Relaxed structures: CuSn with Ag on 5 of 10 Cu sites

The cell and atoms relaxed within their starting symmetry. The learned potential PET-MAD chose the sites of any additives.

The crystal (AgCuSn2), relaxed in r2SCAN:
{"group": "P-3m1", "cell": {"a": 4.233, "c": 5.378}, "sites": [["Ag", "1a", 0, 0, 0], ["Cu", "1b", 0, 0, 0.5], ["Sn", "2d", "1/3", "2/3", 0.29]]}
